Relaxed point defects in HfGeO4 (I41/a)

Each is one defect in a periodic cell, named by the atoms that it adds and removes. Nearby atoms may have rearranged, and its site needn't be the most stable one. Unless it was free, the lattice is the bulk crystal's, which may come from another functional.

Fe in place of one Ge atom (FeGe15Hf16O64, charge -3, atomic moments summing to 3.1 μB), loosely relaxed in r2SCAN:
96
Lattice="-9.7084 0 0 0 -9.7084 0 -4.8542 -4.8542 10.5205" pbc="T T T"
O -5.984 -6.924 0.438
O -1.129 -6.925 0.449
O -3.758 -5.211 0.439
O -5.945 -2.07 0.44
O -8.579 -0.356 0.446
O -3.726 -0.355 0.435
O -8.609 -5.226 0.46
O -1.096 -2.055 0.461
Hf -9.707 -8.494 1.324
Hf -4.854 -8.495 1.313
Ge -7.29 -6.079 1.324
Ge -2.443 -6.059 1.305
Hf -9.708 -3.64 1.314
Hf -4.853 -3.641 1.302
Ge -7.265 -1.223 1.305
Ge -2.418 -1.198 1.322
O -6.428 -9.62 2.191
O -1.573 -9.589 2.186
O -8.135 -7.399 2.185
O -3.282 -7.365 2.194
O -6.429 -4.762 2.182
O -1.591 -4.74 2.167
O -8.119 -2.543 2.168
O -3.28 -2.515 2.181
O -8.869 -9.625 3.065
O -3.982 -9.609 3.054
O -10.545 -7.367 3.066
O -5.725 -7.381 3.053
O -8.864 -4.761 3.076
O -4.004 -4.751 3.063
O -10.551 -2.525 3.074
O -5.703 -2.528 3.063
Ge -4.816 -10.93 3.914
Ge -4.89 -6.061 3.915
Hf -7.286 -3.642 3.945
Hf -2.423 -3.64 3.943
Ge -9.719 -10.913 3.976
Hf -7.3 -8.542 3.988
Hf -2.406 -8.45 3.992
Ge -9.697 -6.08 3.978
O -8.391 -11.793 4.795
O -3.546 -11.804 4.797
O -11.063 -10.089 4.805
O -6.082 -10.075 4.807
O -8.35 -6.901 4.803
O -3.623 -6.917 4.81
O -11.025 -5.197 4.792
O -6.164 -5.187 4.797
O -11.156 -7.594 5.648
O -8.254 -9.393 5.65
O -3.551 -9.367 5.711
O -6.157 -7.62 5.706
O -8.412 -4.492 5.699
O -3.532 -4.488 5.702
O -11.003 -2.786 5.695
O -6.174 -2.794 5.701
Hf -7.292 -10.888 6.541
Hf -12.124 -6.101 6.542
Hf -12.117 -10.923 6.599
Fe -9.707 -8.497 6.631
Ge -4.855 -8.493 6.559
Hf -7.301 -6.066 6.599
Ge -9.709 -3.639 6.594
Ge -4.854 -3.641 6.562
O -8.842 -12.04 7.441
O -4.019 -12.038 7.447
O -10.572 -4.951 7.438
O -5.691 -4.952 7.447
O -10.623 -9.969 7.496
O -5.713 -9.788 7.452
O -3.996 -7.2 7.452
O -8.793 -7.024 7.493
O -11.293 -12.132 8.338
O -8.133 -9.824 8.331
O -11.281 -7.168 8.331
O -8.12 -4.864 8.341
O -6.417 -12.022 8.359
O -13.012 -9.811 8.353
O -6.401 -7.182 8.352
O -12.997 -4.969 8.356
Ge -12.147 -13.394 9.238
Ge -7.269 -13.307 9.241
Hf -9.758 -10.914 9.165
Hf -4.859 -10.924 9.205
Ge -12.128 -8.491 9.175
Ge -7.286 -8.502 9.172
Hf -9.658 -6.079 9.164
Hf -4.848 -6.07 9.207
O -10.818 -14.223 10.095
O -5.961 -14.2 10.085
O -13.455 -12.501 10.081
O -8.598 -12.476 10.095
O -10.84 -9.343 10.084
O -5.978 -9.347 10.074
O -13.438 -7.645 10.073
O -8.573 -7.648 10.079

Fe in place of one Ge atom (FeGe15Hf16O64, charge -1, atomic moments summing to 4.8 μB), relaxed in r2SCAN:
96
Lattice="-9.7084 0 0 0 -9.7084 0 -4.8542 -4.8542 10.5205" pbc="T T T"
O -5.981 -6.921 0.443
O -1.125 -6.921 0.449
O -3.745 -5.214 0.443
O -5.961 -2.068 0.444
O -8.581 -0.361 0.448
O -3.725 -0.36 0.442
O -8.6 -5.225 0.457
O -1.106 -2.057 0.457
Hf -9.707 -8.495 1.32
Hf -4.854 -8.495 1.313
Ge -7.286 -6.076 1.32
Ge -2.435 -6.062 1.309
Hf -9.707 -3.641 1.314
Hf -4.854 -3.641 1.308
Ge -7.271 -1.219 1.309
Ge -2.42 -1.206 1.32
O -6.426 -9.622 2.187
O -1.571 -9.603 2.185
O -8.135 -7.387 2.185
O -3.28 -7.368 2.187
O -6.428 -4.766 2.181
O -1.582 -4.749 2.171
O -8.124 -2.533 2.171
O -3.279 -2.516 2.18
O -8.861 -9.621 3.072
O -3.989 -9.61 3.065
O -10.555 -7.369 3.071
O -5.718 -7.381 3.065
O -8.859 -4.762 3.077
O -4.004 -4.754 3.071
O -10.556 -2.519 3.076
O -5.703 -2.528 3.07
Ge -4.829 -10.929 3.925
Ge -4.879 -6.062 3.925
Hf -7.284 -3.642 3.945
Hf -2.423 -3.64 3.945
Ge -9.712 -10.918 3.96
Hf -7.288 -8.523 3.969
Hf -2.419 -8.467 3.969
Ge -9.703 -6.072 3.959
O -8.395 -11.783 4.798
O -3.538 -11.785 4.803
O -11.024 -10.07 4.814
O -6.113 -10.074 4.809
O -8.393 -6.921 4.815
O -3.595 -6.916 4.809
O -11.02 -5.207 4.798
O -6.17 -5.206 4.802
O -8.311 -9.377 5.674
O -3.544 -9.356 5.709
O -11.105 -7.614 5.673
O -6.163 -7.635 5.709
O -8.408 -4.494 5.703
O -3.54 -4.487 5.704
O -11.006 -2.788 5.702
O -6.167 -2.795 5.705
Hf -12.116 -10.922 6.594
Hf -7.285 -10.904 6.556
Fe -9.708 -8.495 6.578
Ge -4.853 -8.496 6.561
Hf -12.131 -6.087 6.556
Hf -7.299 -6.069 6.594
Ge -9.707 -3.64 6.588
Ge -4.853 -3.641 6.571
O -8.849 -12.038 7.439
O -4.009 -12.039 7.444
O -5.708 -9.794 7.446
O -3.999 -7.198 7.446
O -10.566 -4.952 7.439
O -5.698 -4.952 7.444
O -10.592 -9.893 7.477
O -8.824 -7.097 7.477
O -11.289 -12.091 8.34
O -6.423 -12.027 8.349
O -12.997 -9.809 8.349
O -8.137 -9.807 8.333
O -11.279 -7.183 8.333
O -12.993 -4.963 8.349
O -8.127 -4.899 8.34
O -6.418 -7.181 8.35
Ge -12.142 -13.376 9.224
Ge -7.274 -13.323 9.224
Hf -9.736 -10.917 9.181
Hf -4.856 -10.922 9.204
Ge -12.131 -8.492 9.188
Ge -7.285 -8.498 9.188
Hf -9.68 -6.073 9.18
Hf -4.851 -6.068 9.203
O -10.821 -14.213 10.085
O -5.966 -14.198 10.078
O -13.449 -12.501 10.078
O -8.594 -12.486 10.084
O -10.836 -9.343 10.078
O -5.976 -9.343 10.071
O -13.44 -7.647 10.071
O -8.58 -7.647 10.078

Fe in place of one Ge atom (FeGe15Hf16O64, charge +1, atomic moments summing to 2.9 μB), loosely relaxed in r2SCAN:
96
Lattice="-9.7084 0 0 0 -9.7084 0 -4.8542 -4.8542 10.5205" pbc="T T T"
O -5.981 -6.924 0.45
O -8.589 -5.207 0.426
O -3.721 -5.208 0.414
O -5.984 -2.071 0.418
O -1.12 -2.074 0.426
O -3.726 -0.356 0.45
O -1.119 -6.924 0.455
O -8.588 -0.358 0.455
Hf -9.707 -8.494 1.321
Hf -4.853 -8.494 1.323
Ge -2.436 -6.069 1.313
Ge -7.281 -6.047 1.31
Hf -9.707 -3.641 1.31
Hf -4.854 -3.64 1.304
Ge -7.27 -1.211 1.315
Ge -2.426 -1.232 1.31
O -6.433 -9.601 2.182
O -1.568 -9.632 2.173
O -8.137 -7.358 2.172
O -3.272 -7.389 2.181
O -1.563 -4.774 2.183
O -6.434 -4.738 2.176
O -8.143 -2.508 2.183
O -3.273 -2.543 2.176
O -8.863 -9.583 3.115
O -4.014 -9.63 3.082
O -10.551 -7.409 3.116
O -5.691 -7.359 3.082
O -3.98 -4.782 3.06
O -8.861 -4.744 3.065
O -10.555 -2.538 3.064
O -5.724 -2.501 3.061
Ge -9.736 -10.913 3.928
Hf -2.427 -8.551 3.929
Hf -7.278 -8.438 3.928
Ge -9.679 -6.079 3.928
Hf -2.41 -3.666 3.933
Hf -7.296 -3.616 3.932
Ge -4.895 -10.912 3.964
Ge -4.81 -6.078 3.966
O -3.619 -11.837 4.822
O -8.412 -11.714 4.822
O -11.111 -10.149 4.766
O -6.218 -10.041 4.821
O -3.488 -6.951 4.823
O -8.304 -6.842 4.767
O -11.003 -5.278 4.822
O -6.088 -5.155 4.822
O -3.573 -9.373 5.694
O -6.134 -7.619 5.693
O -3.512 -4.527 5.706
O -8.383 -4.448 5.701
O -11.032 -2.834 5.701
O -6.193 -2.757 5.706
O -8.542 -9.258 5.8
O -10.872 -7.739 5.806
Hf -12.183 -10.98 6.544
Hf -7.233 -6.012 6.544
Ge -4.853 -3.643 6.493
Hf -7.316 -10.907 6.575
Ge -4.853 -8.496 6.583
Hf -12.097 -6.087 6.577
Ge -9.707 -3.64 6.587
Fe -9.704 -8.499 6.895
O -4.042 -12.071 7.443
O -8.887 -12.009 7.447
O -10.606 -9.933 7.391
O -5.753 -9.778 7.449
O -3.956 -7.213 7.45
O -8.811 -7.058 7.39
O -10.528 -4.98 7.447
O -5.667 -4.92 7.443
O -11.304 -12.085 8.334
O -12.998 -9.826 8.318
O -8.3 -9.613 8.258
O -11.124 -7.369 8.264
O -6.419 -7.164 8.318
O -8.113 -4.905 8.334
O -6.506 -11.954 8.36
O -12.911 -5.036 8.36
Ge -12.147 -13.377 9.226
Ge -7.268 -13.322 9.226
Hf -9.746 -10.967 9.221
Hf -4.863 -10.934 9.198
Ge -12.147 -8.532 9.208
Ge -7.271 -8.457 9.209
Hf -4.845 -6.056 9.198
Hf -9.673 -6.023 9.22
O -10.814 -14.199 10.086
O -5.957 -14.187 10.065
O -13.459 -12.512 10.065
O -8.601 -12.498 10.085
O -10.832 -9.378 10.067
O -5.993 -9.356 10.054
O -13.425 -7.634 10.055
O -8.585 -7.61 10.066

Mn in place of one Ge atom (Ge15Hf16MnO64, charge +3, atomic moments summing to 1.8 μB), relaxed in r2SCAN:
96
Lattice="-9.7084 0 0 0 -9.7084 0 -4.8542 -4.8542 10.5205" pbc="T T T"
O -5.959 -6.91 0.447
O -1.102 -6.912 0.443
O -8.571 -5.202 0.42
O -3.712 -5.216 0.445
O -5.997 -2.064 0.446
O -1.138 -2.079 0.42
O -8.606 -0.37 0.442
O -3.751 -0.369 0.451
Hf -9.709 -8.495 1.308
Hf -4.854 -8.493 1.312
Ge -7.272 -6.053 1.303
Ge -2.414 -6.078 1.319
Hf -9.709 -3.64 1.31
Hf -4.854 -3.639 1.313
Ge -7.294 -1.204 1.321
Ge -2.436 -1.228 1.302
O -6.438 -9.598 2.178
O -1.573 -9.64 2.182
O -8.134 -7.35 2.182
O -3.267 -7.392 2.18
O -1.56 -4.782 2.207
O -6.438 -4.742 2.184
O -8.148 -2.5 2.207
O -3.27 -2.539 2.186
O -8.854 -9.589 3.09
O -4.024 -9.628 3.076
O -10.559 -7.404 3.091
O -5.683 -7.361 3.074
O -3.995 -4.766 3.071
O -8.858 -4.747 3.069
O -10.557 -2.536 3.069
O -5.71 -2.518 3.071
Ge -9.712 -10.924 3.92
Hf -2.453 -8.545 3.903
Hf -7.252 -8.447 3.902
Ge -9.703 -6.069 3.921
Ge -4.885 -10.925 3.961
Ge -4.821 -6.066 3.962
Hf -2.422 -3.659 3.951
Hf -7.284 -3.626 3.951
O -3.56 -11.772 4.823
O -8.397 -11.721 4.836
O -11.027 -10.093 4.806
O -6.192 -10.052 4.825
O -8.388 -6.9 4.808
O -3.516 -6.941 4.827
O -11.018 -5.273 4.836
O -6.146 -5.22 4.823
O -8.492 -9.299 5.745
O -3.508 -9.319 5.707
O -10.922 -7.699 5.749
O -6.197 -7.673 5.705
O -8.385 -4.462 5.707
O -3.552 -4.502 5.702
O -11.028 -2.822 5.707
O -6.152 -2.782 5.701
Hf -12.167 -10.96 6.538
Hf -7.244 -6.031 6.539
Hf -7.245 -10.956 6.61
Mn -9.704 -8.497 6.588
Ge -4.853 -8.496 6.568
Hf -12.166 -6.037 6.61
Ge -9.706 -3.641 6.584
Ge -4.853 -3.643 6.572
O -3.995 -12.052 7.447
O -8.887 -12.003 7.443
O -5.675 -9.818 7.442
O -10.515 -9.719 7.406
O -8.901 -7.271 7.407
O -4.029 -7.177 7.444
O -10.528 -4.987 7.443
O -5.709 -4.942 7.446
O -6.436 -12.053 8.326
O -11.267 -12.012 8.322
O -12.936 -9.806 8.312
O -8.12 -9.802 8.336
O -11.299 -7.181 8.339
O -6.481 -7.183 8.311
O -8.151 -4.976 8.324
O -12.981 -4.935 8.325
Ge -7.278 -13.377 9.191
Ge -12.139 -13.318 9.19
Hf -9.662 -10.948 9.249
Hf -4.842 -10.917 9.2
Ge -12.137 -8.491 9.229
Ge -7.28 -8.495 9.23
Hf -4.871 -6.072 9.2
Hf -9.754 -6.038 9.25
O -10.84 -14.176 10.074
O -5.976 -14.204 10.077
O -13.441 -12.492 10.077
O -8.575 -12.517 10.076
O -10.803 -9.348 10.058
O -5.963 -9.345 10.079
O -13.457 -7.646 10.078
O -8.613 -7.639 10.061

Mn in place of one Ge atom (Ge15Hf16MnO64, charge +1, atomic moments summing to 1.9 μB), loosely relaxed in r2SCAN:
96
Lattice="-9.7084 0 0 0 -9.7084 0 -4.8542 -4.8542 10.5205" pbc="T T T"
O -5.963 -6.916 0.449
O -1.109 -6.92 0.447
O -8.578 -5.207 0.434
O -3.721 -5.214 0.447
O -5.985 -2.066 0.449
O -1.129 -2.075 0.434
O -8.598 -0.363 0.447
O -3.743 -0.365 0.45
Hf -9.707 -8.495 1.312
Hf -4.853 -8.494 1.314
Ge -7.275 -6.059 1.309
Ge -2.418 -6.073 1.319
Hf -9.707 -3.641 1.314
Hf -4.854 -3.641 1.316
Ge -7.289 -1.207 1.32
Ge -2.432 -1.222 1.309
O -6.431 -9.604 2.18
O -1.573 -9.627 2.18
O -8.133 -7.363 2.18
O -3.274 -7.385 2.179
O -1.565 -4.771 2.194
O -6.429 -4.749 2.182
O -8.142 -2.511 2.194
O -3.278 -2.532 2.181
O -8.853 -9.599 3.089
O -4.013 -9.621 3.078
O -10.561 -7.393 3.09
O -5.692 -7.37 3.079
O -8.855 -4.752 3.076
O -3.996 -4.762 3.079
O -10.56 -2.532 3.075
O -5.71 -2.521 3.079
Ge -9.71 -10.925 3.927
Hf -7.267 -8.465 3.916
Hf -2.439 -8.525 3.917
Ge -9.705 -6.067 3.928
Hf -7.285 -3.634 3.943
Hf -2.421 -3.649 3.943
Ge -4.872 -10.922 3.952
Ge -4.833 -6.069 3.954
O -3.556 -11.774 4.818
O -8.398 -11.745 4.826
O -11.026 -10.088 4.808
O -6.185 -10.06 4.819
O -8.391 -6.905 4.81
O -3.521 -6.932 4.821
O -11.018 -5.248 4.827
O -6.152 -5.217 4.818
O -8.462 -9.317 5.722
O -3.53 -9.334 5.703
O -10.954 -7.678 5.726
O -6.177 -7.658 5.704
O -8.392 -4.479 5.71
O -3.546 -4.499 5.707
O -11.024 -2.805 5.71
O -6.16 -2.785 5.707
Hf -12.154 -10.938 6.552
Hf -7.267 -10.941 6.596
Mn -9.706 -8.497 6.583
Ge -4.853 -8.496 6.569
Hf -12.147 -6.051 6.597
Hf -7.261 -6.053 6.553
Ge -9.707 -3.641 6.581
Ge -4.853 -3.641 6.573
O -8.87 -12.024 7.445
O -3.998 -12.043 7.441
O -5.693 -9.811 7.439
O -10.532 -9.747 7.428
O -8.886 -7.242 7.429
O -4.015 -7.18 7.439
O -10.546 -4.965 7.445
O -5.709 -4.948 7.44
O -11.273 -12.018 8.328
O -6.432 -12.048 8.331
O -12.959 -9.806 8.322
O -8.123 -9.804 8.336
O -11.296 -7.18 8.34
O -6.458 -7.183 8.323
O -8.144 -4.971 8.328
O -12.985 -4.941 8.33
Ge -7.281 -13.368 9.196
Ge -12.135 -13.331 9.195
Hf -9.68 -10.936 9.232
Hf -4.846 -10.918 9.206
Ge -12.138 -8.493 9.22
Ge -7.279 -8.496 9.221
Hf -9.737 -6.053 9.233
Hf -4.86 -6.072 9.205
O -10.833 -14.188 10.071
O -5.973 -14.206 10.069
O -13.442 -12.492 10.069
O -8.582 -12.509 10.071
O -10.813 -9.349 10.06
O -5.965 -9.348 10.073
O -13.452 -7.643 10.073
O -8.604 -7.64 10.061

Mn in place of one Ge atom (Ge15Hf16MnO64, charge -1, atomic moments summing to 3.8 μB), loosely relaxed in r2SCAN:
96
Lattice="-9.7084 0 0 0 -9.7084 0 -4.8542 -4.8542 10.5205" pbc="T T T"
O -5.98 -6.922 0.441
O -8.592 -5.22 0.45
O -3.738 -5.209 0.435
O -5.967 -2.071 0.438
O -3.726 -0.358 0.441
O -1.12 -6.918 0.461
O -1.116 -2.061 0.45
O -8.587 -0.364 0.459
Hf -9.707 -8.495 1.326
Hf -4.853 -8.494 1.323
Ge -7.286 -6.079 1.321
Ge -2.438 -6.063 1.312
Hf -9.708 -3.641 1.315
Hf -4.854 -3.641 1.297
Ge -7.269 -1.218 1.312
Ge -2.421 -1.202 1.322
O -6.424 -9.626 2.194
O -1.569 -9.601 2.181
O -8.136 -7.389 2.18
O -3.281 -7.365 2.193
O -6.427 -4.761 2.17
O -1.581 -4.751 2.173
O -8.126 -2.531 2.172
O -3.28 -2.52 2.17
O -8.863 -9.617 3.09
O -3.984 -9.61 3.065
O -10.55 -7.375 3.094
O -5.721 -7.381 3.065
O -8.859 -4.759 3.069
O -4.001 -4.759 3.064
O -10.556 -2.524 3.069
O -5.704 -2.525 3.064
Ge -4.833 -10.925 3.92
Ge -4.871 -6.068 3.921
Hf -2.421 -3.652 3.941
Hf -7.284 -3.632 3.94
Ge -9.724 -10.919 3.96
Hf -7.293 -8.522 3.99
Hf -2.412 -8.47 3.99
Ge -9.689 -6.072 3.962
O -8.399 -11.769 4.8
O -3.553 -11.802 4.795
O -11.059 -10.093 4.788
O -6.116 -10.078 4.814
O -8.354 -6.899 4.789
O -3.587 -6.915 4.815
O -11.016 -5.224 4.802
O -6.153 -5.19 4.795
O -8.289 -9.35 5.733
O -3.565 -9.371 5.703
O -11.124 -7.643 5.74
O -6.14 -7.621 5.703
O -8.409 -4.485 5.69
O -3.532 -4.489 5.703
O -11.005 -2.799 5.69
O -6.176 -2.795 5.703
Hf -12.14 -10.943 6.57
Hf -7.288 -10.896 6.558
Ge -4.852 -8.496 6.569
Hf -12.126 -6.095 6.561
Hf -7.276 -6.05 6.57
Ge -9.706 -3.641 6.584
Ge -4.853 -3.642 6.551
Mn -9.707 -8.495 6.712
O -8.841 -12.051 7.448
O -4.021 -12.048 7.445
O -10.585 -9.972 7.394
O -8.834 -7.016 7.394
O -10.575 -4.936 7.449
O -5.687 -4.943 7.445
O -5.715 -9.785 7.46
O -3.994 -7.205 7.46
O -11.298 -12.097 8.338
O -12.989 -9.814 8.342
O -8.178 -9.766 8.325
O -11.246 -7.215 8.332
O -6.429 -7.176 8.344
O -8.119 -4.891 8.337
O -6.435 -12.004 8.364
O -12.983 -4.983 8.363
Ge -12.144 -13.382 9.225
Ge -7.272 -13.317 9.225
Hf -9.741 -10.934 9.172
Hf -4.85 -10.925 9.204
Ge -12.141 -8.494 9.195
Ge -7.278 -8.496 9.196
Hf -9.676 -6.054 9.173
Hf -4.858 -6.065 9.204
O -10.821 -14.213 10.091
O -5.965 -14.193 10.078
O -13.451 -12.506 10.078
O -8.595 -12.485 10.09
O -10.827 -9.35 10.051
O -5.974 -9.346 10.073
O -13.444 -7.645 10.073
O -8.59 -7.638 10.053

Mn in place of one Ge atom (Ge15Hf16MnO64, charge -3, atomic moments summing to 3.9 μB), loosely relaxed in r2SCAN:
96
Lattice="-9.7084 0 0 0 -9.7084 0 -4.8542 -4.8542 10.5205" pbc="T T T"
O -5.997 -6.92 0.437
O -1.146 -6.921 0.438
O -3.754 -5.215 0.443
O -5.939 -2.063 0.438
O -8.573 -0.352 0.431
O -3.721 -0.356 0.43
O -8.604 -5.238 0.463
O -1.09 -2.063 0.454
Hf -9.731 -8.494 1.342
Hf -4.853 -8.49 1.312
Ge -7.298 -6.089 1.339
Ge -2.437 -6.05 1.315
Hf -9.684 -3.646 1.336
Hf -4.856 -3.644 1.302
Ge -7.257 -1.205 1.286
Ge -2.419 -1.221 1.3
O -6.413 -9.622 2.179
O -1.581 -9.637 2.181
O -8.141 -7.404 2.186
O -3.294 -7.357 2.178
O -6.421 -4.773 2.17
O -1.589 -4.734 2.164
O -8.106 -2.507 2.156
O -3.298 -2.506 2.169
O -10.579 -7.44 3.021
O -5.726 -7.372 3.042
O -8.855 -9.638 3.059
O -3.992 -9.596 3.052
O -4.009 -4.751 3.056
O -8.842 -4.692 3.051
O -10.562 -2.511 3.077
O -5.697 -2.537 3.064
Ge -4.807 -10.935 3.9
Ge -4.9 -6.052 3.912
Hf -7.298 -3.646 3.931
Ge -9.716 -10.912 3.966
Hf -7.276 -8.548 4.001
Hf -2.407 -8.442 3.969
Ge -9.702 -6.09 4.013
Hf -2.436 -3.632 3.96
O -8.409 -11.809 4.789
O -3.529 -11.773 4.796
O -11.024 -10.063 4.817
O -6.067 -10.096 4.809
O -8.254 -6.956 4.835
O -3.64 -6.913 4.799
O -6.172 -5.189 4.79
O -11.135 -5.145 4.815
O -8.238 -9.435 5.633
O -11.18 -7.556 5.615
O -3.529 -9.368 5.727
O -6.113 -7.646 5.72
O -8.414 -4.508 5.701
O -3.591 -4.462 5.704
O -10.998 -2.767 5.714
O -6.187 -2.798 5.715
Hf -7.284 -10.9 6.54
Hf -12.135 -6.064 6.512
Hf -12.107 -10.921 6.612
Mn -9.713 -8.487 6.558
Ge -4.826 -8.506 6.581
Hf -7.3 -6.098 6.589
Ge -9.703 -3.644 6.584
Ge -4.882 -3.631 6.599
O -8.844 -12.043 7.438
O -10.57 -4.944 7.439
O -4.02 -12.024 7.454
O -10.634 -9.956 7.531
O -5.708 -9.799 7.458
O -3.982 -7.2 7.464
O -8.776 -7.037 7.534
O -5.699 -4.967 7.458
O -8.13 -9.829 8.344
O -11.274 -7.163 8.331
O -13.006 -4.953 8.348
O -8.124 -4.86 8.342
O -11.301 -12.127 8.354
O -6.407 -12.043 8.358
O -13.018 -9.799 8.366
O -6.391 -7.197 8.359
Ge -12.157 -13.391 9.247
Ge -7.273 -13.312 9.245
Hf -9.761 -10.914 9.165
Hf -4.861 -10.921 9.211
Ge -12.118 -8.482 9.164
Ge -7.285 -8.507 9.176
Hf -9.655 -6.074 9.157
Hf -4.843 -6.075 9.204
O -10.828 -14.222 10.096
O -5.969 -14.204 10.089
O -13.465 -12.5 10.084
O -8.606 -12.482 10.089
O -10.837 -9.331 10.081
O -5.977 -9.346 10.075
O -13.422 -7.65 10.076
O -8.559 -7.648 10.09

Mn in place of one Ge atom (Ge15Hf16MnO64, charge -2, atomic moments summing to 4.7 μB), loosely relaxed in r2SCAN:
96
Lattice="-9.7084 0 0 0 -9.7084 0 -4.8542 -4.8542 10.5205" pbc="T T T"
O -5.991 -6.924 0.437
O -1.136 -6.922 0.447
O -3.757 -5.213 0.445
O -5.952 -2.07 0.444
O -8.571 -0.359 0.447
O -3.717 -0.359 0.439
O -8.61 -5.232 0.467
O -1.097 -2.049 0.468
Hf -9.708 -8.495 1.323
Hf -4.853 -8.495 1.314
Ge -7.292 -6.084 1.324
Ge -2.442 -6.056 1.306
Hf -9.708 -3.641 1.314
Hf -4.854 -3.642 1.305
Ge -7.265 -1.226 1.306
Ge -2.415 -1.198 1.324
O -6.424 -9.634 2.192
O -1.573 -9.591 2.182
O -8.135 -7.4 2.182
O -3.283 -7.357 2.192
O -6.427 -4.777 2.181
O -1.59 -4.738 2.162
O -8.118 -2.544 2.161
O -3.281 -2.505 2.182
O -8.865 -9.633 3.059
O -3.982 -9.607 3.051
O -10.551 -7.356 3.057
O -5.726 -7.382 3.05
O -8.863 -4.77 3.077
O -4.005 -4.747 3.066
O -10.554 -2.512 3.076
O -5.702 -2.535 3.065
Ge -4.809 -10.936 3.905
Ge -4.898 -6.055 3.905
Hf -7.285 -3.649 3.945
Hf -2.422 -3.633 3.945
Ge -9.713 -10.912 3.977
Hf -7.289 -8.547 3.984
Hf -2.418 -8.443 3.983
Ge -9.703 -6.079 3.977
O -8.396 -11.805 4.785
O -3.534 -11.792 4.794
O -11.033 -10.068 4.814
O -6.067 -10.08 4.805
O -8.383 -6.922 4.814
O -3.64 -6.91 4.805
O -11.019 -5.185 4.785
O -6.173 -5.198 4.794
O -8.242 -9.424 5.619
O -11.172 -7.564 5.617
O -3.542 -9.36 5.714
O -6.164 -7.629 5.713
O -8.416 -4.499 5.701
O -3.536 -4.477 5.704
O -10.997 -2.782 5.7
O -6.169 -2.804 5.703
Hf -7.281 -10.897 6.539
Hf -12.134 -6.094 6.54
Hf -12.11 -10.922 6.611
Mn -9.708 -8.496 6.576
Ge -4.854 -8.495 6.553
Hf -7.306 -6.069 6.611
Ge -9.707 -3.641 6.596
Ge -4.853 -3.641 6.572
O -8.84 -12.04 7.437
O -4.018 -12.035 7.446
O -5.711 -9.786 7.448
O -3.996 -7.204 7.448
O -10.572 -4.952 7.435
O -5.689 -4.955 7.446
O -10.634 -9.967 7.527
O -8.779 -7.028 7.529
O -11.294 -12.137 8.344
O -8.136 -9.817 8.333
O -11.279 -7.174 8.333
O -8.121 -4.855 8.345
O -6.413 -12.024 8.358
O -13.017 -9.807 8.363
O -6.397 -7.183 8.364
O -13.001 -4.966 8.357
Ge -12.149 -13.396 9.244
Ge -7.266 -13.302 9.244
Hf -9.76 -10.915 9.165
Hf -4.861 -10.918 9.203
Ge -12.125 -8.49 9.174
Ge -7.291 -8.5 9.172
Hf -9.655 -6.076 9.164
Hf -4.846 -6.071 9.203
O -10.82 -14.221 10.1
O -5.959 -14.197 10.083
O -13.457 -12.502 10.082
O -8.596 -12.479 10.099
O -10.845 -9.339 10.089
O -5.982 -9.339 10.072
O -8.57 -7.651 10.091
O -13.434 -7.65 10.072

Mn in place of one Ge atom (Ge15Hf16MnO64, atomic moments summing to 2.9 μB), relaxed in r2SCAN:
96
Lattice="-9.7084 0 0 0 -9.7084 0 -4.8542 -4.8542 10.5205" pbc="T T T"
O -5.985 -6.927 0.449
O -8.599 -5.219 0.439
O -3.731 -5.207 0.414
O -5.974 -2.073 0.416
O -1.107 -2.064 0.44
O -3.721 -0.355 0.45
O -1.129 -6.924 0.452
O -8.578 -0.358 0.452
Hf -9.707 -8.495 1.32
Hf -4.853 -8.495 1.33
Ge -7.285 -6.058 1.316
Ge -2.443 -6.065 1.311
Hf -9.707 -3.641 1.311
Hf -4.854 -3.641 1.301
Ge -7.264 -1.217 1.312
Ge -2.421 -1.223 1.317
O -6.43 -9.612 2.189
O -1.571 -9.617 2.176
O -8.135 -7.373 2.175
O -3.277 -7.378 2.188
O -1.572 -4.763 2.173
O -6.433 -4.745 2.175
O -8.134 -2.52 2.173
O -3.274 -2.536 2.175
O -8.868 -9.598 3.095
O -4 -9.621 3.085
O -10.546 -7.393 3.095
O -5.707 -7.369 3.085
O -3.987 -4.78 3.06
O -8.861 -4.748 3.068
O -10.554 -2.534 3.067
O -5.719 -2.503 3.06
Ge -9.734 -10.91 3.943
Ge -9.681 -6.08 3.943
Hf -2.416 -3.662 3.936
Hf -7.29 -3.62 3.936
Ge -4.879 -10.91 3.956
Hf -7.303 -8.467 3.962
Hf -2.404 -8.522 3.962
Ge -4.827 -6.081 3.955
O -3.612 -11.839 4.817
O -8.409 -11.734 4.809
O -11.11 -10.147 4.769
O -6.196 -10.049 4.819
O -3.512 -6.942 4.82
O -8.306 -6.843 4.77
O -11.007 -5.257 4.809
O -6.095 -5.153 4.816
O -3.579 -9.382 5.7
O -6.128 -7.61 5.7
O -8.389 -4.455 5.699
O -3.509 -4.522 5.708
O -11.026 -2.827 5.698
O -6.198 -2.761 5.708
O -8.486 -9.279 5.763
O -10.931 -7.713 5.764
Ge -4.853 -3.642 6.494
Hf -12.171 -10.973 6.56
Hf -7.334 -10.877 6.558
Ge -4.853 -8.496 6.583
Hf -12.081 -6.114 6.559
Hf -7.244 -6.019 6.561
Ge -9.707 -3.641 6.587
Mn -9.707 -8.495 6.891
O -4.046 -12.069 7.445
O -8.876 -12.021 7.446
O -10.623 -9.972 7.402
O -8.793 -7.017 7.401
O -10.54 -4.969 7.446
O -5.662 -4.923 7.445
O -5.76 -9.77 7.454
O -3.948 -7.221 7.454
O -11.311 -12.107 8.34
O -13.014 -9.826 8.33
O -8.302 -9.619 8.256
O -11.116 -7.368 8.258
O -6.402 -7.164 8.331
O -8.105 -4.882 8.34
O -6.502 -11.946 8.366
O -12.914 -5.044 8.365
Ge -12.149 -13.395 9.234
Ge -7.266 -13.304 9.235
Hf -9.765 -10.958 9.197
Hf -4.866 -10.935 9.198
Ge -12.143 -8.526 9.191
Ge -7.273 -8.464 9.191
Hf -4.84 -6.055 9.198
Hf -9.652 -6.032 9.196
O -10.809 -14.209 10.09
O -5.955 -14.184 10.068
O -13.461 -12.516 10.067
O -8.607 -12.489 10.09
O -10.841 -9.375 10.069
O -5.996 -9.353 10.055
O -13.42 -7.637 10.055
O -8.575 -7.614 10.068
